Relaxed crystal structures

KTl(CN)4 (I41/a), relaxed in r2SCAN:
{"group": "I4_1/a", "origin": 2, "cell": {"a": 7.466, "c": 14.879}, "sites": [["K", "4a", 0, 0.25, 0.125], ["Tl", "4b", 0, 0.25, 0.625], ["C", "16f", 0.1513, 0.0646, 0.7109], ["N", "16f", 0.2179, 0.0194, 0.007]]}

KIn(CN)4 (I41/a), relaxed in r2SCAN:
{"group": "I4_1/a", "origin": 2, "cell": {"a": 7.379, "c": 14.717}, "sites": [["K", "4a", 0, 0.25, 0.125], ["In", "4b", 0, 0.25, 0.625], ["C", "16f", 0.1551, 0.0683, 0.7101], ["N", "16f", 0.222, 0.0115, 0.0061]]}

AlSiCN (Pmc21), relaxed in r2SCAN:
{"group": "Pmc2_1", "cell": {"a": 3.081, "b": 5.356, "c": 5.046}, "sites": [["Al", "2a", 0, 0.3299, 0], ["N", "2a", 0, 0.3252, 0.3873], ["Si", "2b", 0.5, 0.8423, 1.0007], ["C", "2b", 0.5, 0.8436, 0.3625]]}
